Relaxed crystal structures

GdVO3 (Pnma), relaxed in r2SCAN+U:
{"group": "Pnma", "cell": {"a": 5.701, "b": 7.59, "c": 5.331}, "sites": [["Gd", "4c", 0.0675, 0.25, 0.4822], ["V", "4a", 0, 0, 0], ["O", "4c", 0.4626, 0.25, 0.6054], ["O", "8d", 0.1918, 0.5531, 0.6988]]}

Cs2V3O8 (P4bm), relaxed in r2SCAN+U:
{"group": "P4bm", "cell": {"a": 8.92, "c": 6.088}, "sites": [["Cs", "4c", 0.171, 0.671, 0], ["V", "2a", 0, 0, 0.4744], ["V", "4c", 0.3667, 0.8667, 0.4772], ["O", "2a", 0, 0, 0.7376], ["O", "2b", 0.5, 0, 0.3704], ["O", "4c", 0.3709, 0.8709, 0.745], ["O", "8d", 0.0839, 0.1933, 0.3786]]}

CrVO4 (Cmcm), relaxed in r2SCAN+U:
{"group": "Cmcm", "cell": {"a": 5.57, "b": 8.249, "c": 6.014}, "sites": [["Cr", "4a", 0, 0, 0], ["V", "4c", 0, 0.3561, 0.25], ["O", "8f", 0, 0.2362, 0.0297], ["O", "8g", 0.2349, 0.9787, 0.25]]}

SrV3O7 (Pmmn), relaxed in r2SCAN+U:
{"group": "Pmmn", "origin": 2, "cell": {"a": 5.271, "b": 10.495, "c": 5.398}, "sites": [["Sr", "2a", 0.25, 0.25, 0.1447], ["V", "2b", 0.25, 0.75, 0.4091], ["V", "4e", 0.25, 0.0166, 0.6221], ["O", "2b", 0.25, 0.75, 0.108], ["O", "4e", 0.25, 0.0489, 0.9146], ["O", "8g", 0.0132, 0.6205, 0.5382]]}

K3V3O8 (P-3m1), relaxed in r2SCAN+U:
{"group": "P-3m1", "cell": {"a": 5.641, "c": 7.375}, "sites": [["K", "1a", 0, 0, 0], ["K", "2d", "1/3", "2/3", 0.3152], ["V", "1b", 0, 0, 0.5], ["V", "2d", "1/3", "2/3", 0.743], ["O", "2d", "1/3", "2/3", 0.9663], ["O", "6i", 0.1667, 0.8333, 0.6608]]}

SrV3O7 (Pmmn), relaxed in r2SCANh:
{"group": "Pmmn", "origin": 2, "cell": {"a": 5.256, "b": 10.459, "c": 5.397}, "sites": [["Sr", "2a", 0.25, 0.25, 0.1443], ["V", "2b", 0.25, 0.75, 0.4104], ["V", "4e", 0.25, 0.0168, 0.6211], ["O", "2b", 0.25, 0.75, 0.1112], ["O", "4e", 0.25, 0.0489, 0.9118], ["O", "8g", 0.0132, 0.6205, 0.5384]]}

HoVO3 (Pnma), relaxed in r2SCAN+U:
{"group": "Pnma", "cell": {"a": 5.597, "b": 7.519, "c": 5.264}, "sites": [["Ho", "4c", 0.0725, 0.25, 0.4758], ["V", "4a", 0, 0, 0], ["O", "4c", 0.4598, 0.25, 0.6176], ["O", "8d", 0.2008, 0.5595, 0.6844]]}

Pb2V3O9 (Cc), relaxed in r2SCAN+U:
{"group": "Cc", "cell": {"a": 7.636, "b": 16.373, "c": 7.039, "beta": 119.46}, "sites": [["Pb", "4a", 0.0112, 0.0473, 0.0304], ["Pb", "4a", 0, 0.3795, 0.5], ["V", "4a", 0.0477, 0.4197, 0.0172], ["V", "4a", 0.3284, 0.2554, 0.2998], ["V", "4a", 0.537, 0.3388, 1.0073], ["O", "4a", 0.1499, 0.0974, 0.7269], ["O", "4a", 0.2064, 0.4789, 0.9799], ["O", "4a", 0.1873, 0.3613, 0.2534], ["O", "4a", 0.2067, 0.2203, 0.4773], ["O", "4a", 0.3786, 0.275, 0.0497], ["O", "4a", 0.3898, 0.0179, 0.5479], ["O", "4a", 0.4067, 0.1412, 0.2843], ["O", "4a", 0.4166, 0.4003, 0.7841], ["O", "4a", 0.5408, 0.2868, 0.5082]]}

BaV3O8 (P21/m), relaxed in r2SCAN+U:
{"group": "P2_1/m", "cell": {"a": 7.436, "b": 5.542, "c": 8.218, "beta": 107.18}, "sites": [["Ba", "2e", 0.2142, 0.25, 0.4021], ["V", "2e", 0.0716, 0.25, 0.8645], ["V", "2e", 0.5844, 0.25, 0.8175], ["V", "2e", 0.7054, 0.25, 0.2807], ["O", "2e", 0.1687, 0.25, 0.0698], ["O", "2e", 0.5669, 0.25, 0.0114], ["O", "2e", 0.8191, 0.25, 0.813], ["O", "2e", 0.827, 0.25, 0.4833], ["O", "4f", 0.1335, 0.5021, 0.7742], ["O", "4f", 0.4766, 0.003, 0.6995]]}

Lu2V2O7 (Fd-3m), relaxed in r2SCAN+U:
{"group": "Fd-3m", "origin": 2, "cell": {"a": 9.904}, "sites": [["Lu", "16c", 0, 0, 0], ["V", "16d", 0.5, 0.5, 0.5], ["O", "8a", 0.125, 0.125, 0.125], ["O", "48f", 0.4178, 0.125, 0.125]]}

CaVO3 (Pnma), relaxed in r2SCAN+U:
{"group": "Pnma", "cell": {"a": 5.302, "b": 7.669, "c": 5.296}, "sites": [["Ca", "4c", 0.036, 0.25, 0.4961], ["V", "4a", 0, 0, 0], ["O", "4c", 0.4851, 0.25, 0.5677], ["O", "8d", 0.2183, 0.5343, 0.7011]]}

Sr3V2O7 (I4/mmm), relaxed in r2SCAN+U:
{"group": "I4/mmm", "cell": {"a": 3.917, "c": 19.705}, "sites": [["Sr", "2a", 0, 0, 0], ["Sr", "4e", 0, 0, 0.1803], ["V", "4e", 0, 0, 0.4025], ["O", "2b", 0, 0, 0.5], ["O", "4e", 0, 0, 0.3083], ["O", "8g", 0, 0.5, 0.0953]]}
